Relaxed structures: amorphous Ge10Si5S85

A learned potential made each cell by melting and quenching, and DFT then relaxed it at 0 K.

A cell of the glass, with its volume free (10 Ge, 85 S and 5 Si atoms), relaxed in r2SCAN+rVV10:
100
Lattice="14.0484 0 0 0 14.0484 0 0 0 14.0484" pbc="T T T"
Ge 7.639 0.79 0.009
S 9.344 2.25 0.148
S 4.114 8.655 0.12
S 5.954 7.902 0.182
S 7.667 5.099 0.318
S 0.831 9.742 0.308
S 12.503 3.713 0.457
S 8.605 10.667 0.454
S 11.518 8.673 0.665
S 9.108 6.334 1.124
S 12.006 11.857 1.052
S 2.911 0.395 1.158
Si 10.494 10.393 1.406
S 4.166 4.178 1.942
Ge 5.773 12.8 1.86
S 7.783 13.769 1.985
S 13.224 3.798 2.384
S 0.715 2.43 2.498
S 9.934 5.245 2.649
S 4.331 0.324 2.65
S 5.605 10.724 2.695
S 6.011 4.174 3.161
S 2.811 4.899 3.186
S 2.828 6.986 3.206
S 0.11 0.63 3.252
S 10.128 10.562 3.506
S 4.71 7.563 3.781
S 8.445 9.376 3.81
S 1.677 9.949 4.001
S 13.659 9.98 3.951
S 6.874 10.563 4.298
S 10.762 2.572 4.366
S 8.949 5.714 4.389
S 2.294 11.862 4.395
S 5.415 4.137 5.049
S 8.817 1.973 5.12
S 0.494 0.754 5.281
S 10.1 7.071 5.396
S 13.323 6.388 5.502
Ge 5.087 6.349 5.662
S 11.977 2.641 5.944
Ge 13.36 9.652 6.145
S 12.741 0.722 6.227
S 11.522 5.926 6.362
Ge 2.284 11.587 6.616
S 6.876 7.417 6.67
S 11.193 9.943 6.68
S 0.144 7.693 6.824
S 6.434 12.741 6.891
S 3.297 6.578 7.034
S 8.89 2.338 7.085
S 2.395 4.779 7.052
S 3.915 10.142 7.189
S 8.562 4.315 7.494
S 0.292 11.168 7.478
S 3.099 13.305 7.771
S 6.49 4.503 8.03
Si 4.759 11.94 7.961
S 6.284 7.741 8.538
S 11.412 10.109 8.723
S 3.05 3.985 8.934
Ge 6.998 13.278 8.985
S 6.302 1.371 9.055
S 13.371 5.076 9.086
S 1.729 2.487 9.247
S 9.164 12.895 9.236
S 6.538 5.76 9.539
S 10.383 8.596 9.633
S 11.521 5.476 9.903
S 5.576 11.81 9.927
S 0.248 13.741 10.008
S 9.221 2.282 10.394
Ge 0.138 3.531 10.513
S 3.073 8.009 10.452
S 7.182 2.279 10.667
S 1.065 8.153 10.72
S 11.584 7.333 10.751
Ge 9.478 0.139 11.049
S 12.35 2.378 11.134
Si 13.046 0.428 11.583
S 2.554 11.311 11.559
S 3.459 0.641 11.674
Ge 1.664 13.34 11.697
S 3.661 6.5 11.779
S 12.822 10.531 11.906
Ge 0.897 9.918 12.108
S 11.271 13.44 12.106
S 6.6 7.99 12.188
S 7.837 13.41 12.335
S 8.583 8.176 12.412
S 1.08 4.187 12.469
S 9.041 10.187 12.547
S 8.683 3.868 13.103
S 0.242 14.038 13.283
S 13.535 5.099 13.394
Si 4.318 0.329 13.591
S 2.926 7.013 13.58
S 5.719 1.924 13.826
S 5.183 12.431 13.788
Si 12.834 10.209 14.028

A cell of the glass, with its volume free (10 Ge, 85 S and 5 Si atoms), relaxed in r2SCAN+rVV10:
100
Lattice="13.8917 0 0 0 13.8917 0 0 0 13.8917" pbc="T T T"
S 0.377 4.748 0.282
S 12.793 0.385 0.38
Si 0.106 6.877 0.358
S 13.393 10.306 0.729
S 1.178 11.514 0.727
Si 10.711 0.533 0.794
S 10.155 2.58 0.825
S 6.659 1.212 0.871
S 4.065 4.67 0.912
S 11.921 7.188 0.93
S 6.31 7.357 0.857
S 2.314 1.465 1.098
S 9.394 10.116 1.063
S 7.4 4.628 1.546
Si 9.177 12.206 1.452
Ge 2.028 5.203 1.696
S 5.912 9.149 1.665
Ge 8.157 2.556 1.832
S 1.608 7.405 1.803
S 3.713 0.143 1.897
S 5.318 1.162 2.53
S 1.14 2.184 2.604
Ge 7.778 10.011 2.622
S 7.396 12.212 2.628
S 10.515 13.404 2.641
S 12.198 6.84 2.939
S 12.384 4.765 3.228
S 8.327 5.535 3.155
S 2.015 3.828 3.492
S 11.294 10.118 3.768
S 8.156 2.171 4.04
S 12.919 11.289 4.042
S 0.533 9.838 4.181
S 4.942 6.138 4.301
S 5.334 4.093 4.447
S 4.554 11.43 4.36
Si 7.483 4.144 4.552
S 11.103 4.29 4.738
S 8.239 9.149 4.661
S 2.699 12.124 4.837
Ge 9.918 10.434 5.502
S 0.102 6.218 5.741
S 1.642 10.564 5.701
S 5.884 11.967 5.832
S 3.925 6.826 5.909
S 9.618 12.612 5.988
S 8.149 4.636 6.536
Ge 12.361 4.871 6.538
S 0.917 2.409 6.728
S 2.488 3.718 6.868
S 6.221 10.288 6.966
S 7.652 2.773 7.247
S 0.051 7.675 7.191
S 12.843 12.829 7.348
S 5.347 7.187 7.405
S 9.538 1.861 7.493
S 10.737 9.935 7.525
Si 10.814 12.088 7.693
S 13.225 3.177 7.774
S 11.032 5.864 8.043
S 2.58 11.999 8.273
S 6.839 13.821 8.575
S 3.414 10.151 8.726
S 5.393 10.554 8.837
S 0.604 6.769 8.945
Ge 3.239 3.438 8.966
S 4.668 6.328 9.088
S 13.51 13.692 9.095
S 5.281 4.341 9.156
Ge 8.853 0.656 9.258
S 3.293 1.284 9.602
S 10.21 12.796 9.627
Ge 12.413 6.347 9.746
S 0.134 10.076 9.671
Ge 1.04 12.098 9.902
S 8.227 9.388 10.248
S 8.734 3.754 10.411
S 5.903 13.514 10.38
S 1.926 4.432 10.534
S 11.376 8.102 10.712
S 4.941 1.334 10.887
S 11.95 3.098 10.965
S 8.786 1.772 11.212
S 7.818 10.895 11.354
S 13.693 2.03 11.506
S 7.478 4.835 11.501
Ge 13.14 9.188 11.523
S 12.124 5.008 11.562
S 2.273 12.592 11.749
S 2.962 3.642 12.085
S 12.863 0.33 12.201
S 5.983 10.652 12.291
S 0.71 7.719 12.366
S 8.717 6.23 12.688
S 4.002 5.306 12.887
S 7.41 7.696 12.866
S 12.331 10.74 12.945
S 2.265 10.965 12.976
S 5.669 12.24 13.318
S 9.42 13.224 13.48

A cell of the glass, with its volume free (10 Ge, 85 S and 5 Si atoms), relaxed in r2SCAN+rVV10:
100
Lattice="14.0818 0 0 0 14.0818 0 0 0 14.0818" pbc="T T T"
S 11.983 4.028 0.248
S 13.121 13.503 0.163
S 6.402 10.251 0.267
Ge 7.959 13.049 0.288
S 4.447 5.087 0.429
S 7.787 1.2 0.671
S 10.037 4.618 0.687
S 0.904 13.145 0.894
S 5.451 6.752 0.955
Ge 13.961 8.361 1.078
S 9.878 12.201 1.073
S 6.149 12.062 1.209
S 10.996 1.537 2.123
S 12.202 7.359 2.058
S 3.901 7.607 2.195
S 0.748 4.183 2.52
S 0.467 2.165 2.668
S 6.888 3.831 2.693
S 5.505 2.284 2.808
S 1.226 9.014 2.769
Ge 10.272 13.599 2.758
S 4.738 9.222 3.123
Ge 12.543 1.867 3.701
S 8.395 0.195 3.795
S 11.986 12.61 3.78
S 8.5 3.512 3.862
S 13.099 7.136 3.917
S 3.707 4.696 4.087
S 1.632 11.957 4.124
S 13.827 9.015 4.208
S 1.675 4.753 4.261
S 4.456 2.808 4.494
S 6.805 6.637 4.485
S 7.485 12.613 4.595
S 11.862 3.765 4.702
Si 5.561 8.317 4.88
S 12.544 0.046 5.058
S 1.972 13.792 5.054
S 3.967 13.646 5.254
S 9.885 7.27 5.492
S 7.666 3.698 5.842
S 7.002 9.577 5.824
S 2.25 10.964 5.84
S 4.168 11.584 5.962
Si 7.863 7.627 6.058
S 3.998 7.765 6.229
S 7.484 12.943 6.606
S 2.217 2.504 6.729
Ge 12.129 3.609 6.91
S 8.907 2.673 7.022
S 12.521 8.546 6.955
S 11.027 7.188 7.225
S 9.154 12.035 7.416
S 13.046 1.722 7.654
S 13.774 4.937 7.693
S 10.506 13.542 7.736
S 10.186 4.047 7.928
Si 0.609 3.049 8.045
Ge 5.167 7.035 7.997
S 7.451 6.986 8.036
S 12.345 10.232 8.143
S 4.698 4.864 8.294
S 1.426 8.442 8.468
Ge 2.938 1.56 8.6
S 5.139 1.481 8.897
S 2.611 13.467 8.99
S 3.126 9.487 9.053
S 5.847 11.994 9.414
S 10.157 0.198 9.623
Ge 13.846 9.433 9.637
Si 4.581 13.679 9.779
S 1.565 2.774 9.922
S 4.393 8.123 9.852
S 5.815 4.799 10.061
S 9.679 8.555 10.17
S 0.469 11.192 10.773
S 12.755 7.941 10.914
S 11.435 13.229 10.851
S 13.153 0.249 11.101
S 11.224 9.167 11.45
S 4.599 3.936 11.458
S 11.047 4.997 11.453
S 8.088 8.66 11.461
Ge 6.08 12.104 11.634
S 4.692 13.824 11.908
S 9.073 2.468 11.987
S 8.18 12.52 12.211
S 3.552 5.266 12.631
Si 9.407 4.436 12.734
S 7.586 5.563 12.671
S 5.232 10.295 12.67
Ge 0.916 10.476 12.844
S 7.295 1.997 12.945
S 13.023 1.052 12.987
S 12.448 5.437 12.954
S 8.357 7.462 13.068
S 2.322 8.723 13.141
S 2.046 12.322 13.488
S 1.077 7.175 13.69
S 13.146 10.103 14.013

A cell of the glass, with its volume free (10 Ge, 85 S and 5 Si atoms), relaxed in r2SCAN+rVV10:
100
Lattice="14.109 0 0 0 14.109 0 0 0 14.109" pbc="T T T"
S 9.607 6.81 0.005
S 3.117 3.493 0.354
S 11.99 1.357 0.469
Si 11.6 13.373 0.544
S 7.7 2.152 0.588
S 6.015 12.016 0.801
S 4.037 12.499 0.923
S 7.323 4.143 0.998
S 1.176 7.784 1.039
S 0.041 4.451 1.477
S 4.796 7.972 1.461
S 6.668 8.825 1.586
S 11.861 9.382 1.699
S 10.871 4.452 1.903
S 8.835 1.328 2.078
S 0.825 0.929 2.315
S 6.431 10.706 2.348
Si 12.819 0.876 2.388
S 5.817 4.121 2.365
S 12.611 5.41 2.421
Ge 13.95 8.947 2.405
S 12.067 13.012 2.592
S 0.936 10.919 2.734
Ge 0.869 3.046 3.052
S 7.621 0.232 3.322
S 2.98 3.372 3.721
S 12.052 2.155 3.954
S 6.795 4.605 4.146
S 0.003 7.887 4.401
S 8.802 8.147 4.493
S 1.97 8.51 4.593
S 1.707 10.526 4.617
S 5.896 6.324 4.801
S 13.717 2.994 4.887
S 7.69 1.163 5.159
S 9.981 12.422 5.28
S 0.42 13.472 5.318
S 3.671 13.521 5.377
S 5.853 1.861 5.709
S 2.588 3.628 5.724
S 8.121 11.593 5.709
S 1.94 0.514 5.958
S 11.422 5.754 5.96
S 2.854 5.622 6.061
Si 8.31 9.515 6.08
Ge 9.641 7.055 6.252
S 4.851 5.821 6.488
S 5.002 0.2 6.649
S 6.254 9.174 6.594
S 12.419 10.843 6.795
S 11.023 12.367 7.022
Ge 0.077 12.183 7.127
S 10.169 2.341 7.33
S 8.374 5.56 7.382
Ge 10.343 4.555 7.545
S 9.753 8.895 7.529
S 12.174 1.945 7.645
S 1.763 10.923 7.904
S 7.987 13.807 8.373
S 0.569 3.75 8.572
Ge 6.146 9.831 8.737
S 3.671 7.61 8.921
S 5.072 11.787 8.95
S 13.859 13.406 8.979
Si 12.735 3.194 9.303
S 13.511 8.69 9.256
S 11.374 4.819 9.514
Si 7.002 12.407 9.648
S 8.012 10.52 9.73
Ge 0.901 11.679 9.835
S 5.426 8.02 9.853
S 0.652 7.163 10.044
S 8.053 2.894 10.154
Ge 8.445 0.68 10.324
S 1.599 3.863 10.395
S 10.603 12.4 10.459
S 2.354 8.035 10.562
S 13.546 10.122 10.672
S 10.612 0.299 10.828
S 4.865 2.568 10.896
S 13.055 2.314 11.236
S 2.294 12.757 11.217
S 6.634 3.399 11.536
S 7.054 13.483 11.505
S 0.035 4.023 11.699
S 3.538 11.326 12.015
S 4.441 1.205 12.409
S 10.197 9.513 12.448
Ge 10.812 11.628 12.563
S 4.621 6.016 12.888
S 13.013 7.197 12.916
S 2.712 1.889 13.24
S 2.776 5.146 13.276
S 12.823 12.21 13.332
S 0.44 8.487 13.38
S 4.347 7.925 13.558
Ge 11.333 8.256 13.929
S 2.99 11.061 13.964
S 10.513 4.978 14.07
S 9.642 12.797 14.065

A cell of the glass, with its volume free (10 Ge, 85 S and 5 Si atoms), relaxed in r2SCAN+rVV10:
100
Lattice="13.9266 0 0 0 13.9266 0 0 0 13.9266" pbc="T T T"
S 10.13 11.113 0.121
S 0.732 5.812 0.243
S 0.971 7.866 0.171
S 0.511 2.531 0.51
Ge 2.867 5.249 0.843
S 3.997 7.207 0.75
Ge 12.198 11.122 0.947
S 3.749 0.973 1.066
S 3.287 11.596 1.52
S 10 0.75 1.704
S 2.414 13.415 1.678
S 12.29 9.385 2.37
S 12.744 12.672 2.496
S 10.012 4.354 2.709
S 3.108 4.318 2.88
S 9.391 6.266 3.149
S 1.952 7.317 3.209
S 6.095 11.206 3.233
S 9.192 11.518 3.18
S 6.924 0.312 3.325
Si 9 13.646 3.314
S 4.056 11.298 3.435
S 7.375 2.318 3.635
Si 12.933 10.933 3.702
S 6.649 9.301 3.805
S 12.996 3.899 3.944
S 3.428 6.1 3.912
S 13.883 2.098 4.061
S 7.694 6.074 4.289
S 1.06 10.864 4.252
S 10.946 3.651 4.38
S 0.381 7.271 4.555
S 9.921 0.099 5.201
Ge 9.932 11.769 5.25
S 7.286 2.692 5.648
Ge 1.215 9.082 5.567
S 12.002 10.994 5.608
S 10.477 7.513 5.881
S 3.406 8.774 5.909
S 0.721 2.071 6.012
S 5.664 3.947 5.967
Ge 6.953 9.72 6.008
S 3.867 2.996 6.108
S 5.002 0.197 6.167
Ge 8.467 6.623 6.349
S 8.827 10.692 6.837
S 5.359 11.046 6.845
S 6.458 12.818 6.791
S 1.514 12.934 6.867
S 0.009 0.39 6.953
S 6.858 7.884 7.26
S 12.25 4.503 7.458
S 2.836 5.905 7.592
Si 2.615 8.019 7.744
S 0.665 8.936 7.717
S 10.997 7.989 7.818
S 8.785 5.147 8.015
Si 4.161 0.506 8.115
S 3.438 2.54 8.097
Ge 10.842 5.889 8.566
S 2.598 13.044 8.629
S 9.63 1.554 8.834
S 10.507 13.613 8.818
S 12.618 3.152 8.974
S 12.256 10.848 9.326
S 5.75 0.081 9.528
S 3.536 8.415 9.613
S 0.439 6.149 9.663
Ge 3.503 6.166 9.722
S 10.862 2.773 9.931
S 5.668 5.703 9.986
S 13.786 11.742 10.342
S 5.785 3.656 10.435
S 10.647 10.784 10.613
S 12.948 7.185 10.682
S 11.286 5.946 10.778
Si 10.042 12.836 10.764
S 1.853 5.252 10.935
S 4.892 11.017 11.344
S 4.954 0.446 11.379
S 1.98 1.321 11.424
S 7.533 3.421 11.374
S 8.026 12.385 11.369
S 13.853 1.171 11.686
S 3.812 12.59 11.817
S 8.2 8.118 11.903
S 0.358 10.445 11.872
S 10.945 0.162 12.227
S 6.176 8.336 12.227
S 13.443 2.913 12.648
S 5.837 10.139 13.09
S 7.628 13.516 13.056
S 3.789 3.924 13.214
S 2.793 8.065 13.22
S 7.513 4.05 13.396
S 9.172 5.245 13.397
Ge 2.52 2.102 13.492
S 0.112 11.51 13.595
S 8.78 7.238 13.68
Ge 9.679 13.308 13.898

A cell of the glass, with its volume free (10 Ge, 85 S and 5 Si atoms), relaxed in r2SCAN+rVV10:
100
Lattice="13.9409 0 0 0 13.9409 0 0 0 13.9409" pbc="T T T"
S 12.472 0.312 0.015
S 4.724 8.807 0.287
Si 10.202 4.722 0.467
S 8.119 10.18 0.653
Ge 11.504 7.831 0.804
Ge 10.509 13.518 0.856
S 6.189 3.183 0.999
S 12.034 3.777 1.07
S 1.619 9.908 1.054
S 3.64 10.3 1.115
S 3.009 13.824 1.174
S 2.744 1.949 1.281
S 13.534 7.143 1.347
Ge 6.979 5.258 1.417
Si 10.139 10.25 1.411
S 6.76 12.922 1.441
S 9.397 1.415 1.572
S 7.045 10.946 2.206
S 9.044 5.005 2.256
Ge 13.063 5.244 2.418
S 10.618 12.015 2.503
S 10.451 8.547 2.662
S 1.169 4.406 2.844
S 6.645 0.277 2.924
S 5.498 5.964 2.939
S 3.722 2.301 3.03
Si 2.44 13.43 3.23
S 0.469 12.538 3.318
S 8.612 0.975 3.355
S 12.681 1.232 3.381
S 1.998 6.082 3.675
S 6.163 7.752 3.741
S 3.986 12.087 3.854
S 2.382 1.338 4.326
S 11.964 5.523 4.375
S 11.478 2.237 4.647
S 13.905 8.539 4.725
S 13.502 13.717 4.698
S 1.857 9.421 4.823
S 8.809 10.44 5.296
S 5.816 3.289 5.388
S 12.55 3.85 5.405
S 8.883 7.066 5.388
S 12.722 10.039 5.372
S 8.429 12.411 5.419
S 6.821 7.421 5.619
S 1.91 5.823 5.737
S 9.059 3.816 5.895
Si 4.085 12.356 5.966
S 3.795 5.788 6.47
S 5.23 0.099 6.623
S 5.343 10.726 6.571
S 7.427 2.896 6.658
S 4.299 3.763 6.651
S 9.353 5.677 6.775
S 2.148 12.517 6.823
Ge 1.59 10.335 6.868
Ge 6.744 12.431 6.936
S 9.681 9.906 7.148
S 13.336 10.159 7.348
S 11.063 13.292 7.547
S 13.395 1.536 8.132
S 13.784 6.296 8.204
Ge 9.697 11.735 8.419
S 2.662 9.447 8.64
S 1.077 4.782 8.935
S 7.683 12.594 8.942
S 6.973 5.842 8.991
Si 12.062 0.244 9.197
S 11.481 4.499 9.326
Ge 13.4 3.317 9.511
S 12.36 6.342 9.648
S 7.465 9.038 9.672
S 8.295 7.091 9.84
S 1.941 10.891 9.899
S 3.328 12.435 10
S 10.422 10.558 10.194
S 5.405 5.584 10.353
S 10.803 1.32 10.549
S 12.951 12.773 10.561
S 8.592 9.961 11.029
S 8.692 4.227 11.339
S 1.742 7.498 11.283
S 13.776 2.609 11.622
S 3.999 12.409 11.927
S 5.624 11.139 12.03
Ge 11.537 13.716 12.013
S 1.767 3.089 12.059
Ge 6.635 4.828 12.058
S 0.308 8.617 12.237
S 4.854 9.262 12.191
S 2.718 6.291 12.65
S 9.717 12.717 12.852
S 5.356 3.295 13.056
S 9.297 3.263 13.058
S 1.014 10.351 13.073
S 1.584 4.744 13.302
S 10.472 6.498 13.279
S 6.9 6.491 13.524
S 11.419 9.799 13.697
